Relaxed structures from a DFT study of a free-standing 0.61 nm thick (110) film of NiAl (Pm-3m); 3 atomic layers, with 8.6 F atoms/nm² adsorbed in an ordered layer on the top face

They can include metastable forms, forms that only their symmetry keeps from distorting, and reference structures, such as a clean host or a free molecule. Many lattices were held, and may come from another functional.

A film (3 Al, 1 F and 3 Ni atoms), relaxed in PBEsol:
7
Lattice="2.8616 0 0 0 4.0469 0 0 0 19" pbc="T T F"
Al 1.641 1.796 7.274
Ni 0.21 3.819 7.378
Al 1.641 3.819 9.247
Ni 0.21 1.796 9.473
Ni 0.21 3.819 11.092
Al 1.641 1.796 11.734
F 0.21 1.796 12.993

A film (3 Al, 1 F and 3 Ni atoms), relaxed in r2SCAN:
7
Lattice="2.8616 0 0 0 4.0469 0 0 0 19" pbc="T T F"
Al 1.641 1.796 7.296
Ni 0.21 3.819 7.387
Al 1.641 3.819 9.253
Ni 0.21 1.796 9.483
Ni 0.21 3.819 11.095
Al 1.641 1.796 11.713
F 0.21 1.796 12.964

A film (3 Al, 1 F and 3 Ni atoms), relaxed in PBEsol:
7
Lattice="2.8616 0 0 0 4.0469 0 0 0 19" pbc="T T F"
Al 1.434 2.029 7.391
Ni 0.003 0.005 7.514
Al 1.434 0.005 9.385
Ni 0.003 2.029 9.586
Ni 0.003 0.005 11.23
Al 1.434 2.029 11.672
F 1.434 2.029 13.341

A film (3 Al, 1 F and 3 Ni atoms), relaxed in r2SCAN:
7
Lattice="2.8616 0 0 0 4.0469 0 0 0 19" pbc="T T F"
Al 1.434 2.029 7.411
Ni 0.003 0.005 7.529
Al 1.434 0.005 9.396
Ni 0.003 2.029 9.586
Ni 0.003 0.005 11.24
Al 1.434 2.029 11.648
F 1.434 2.029 13.309
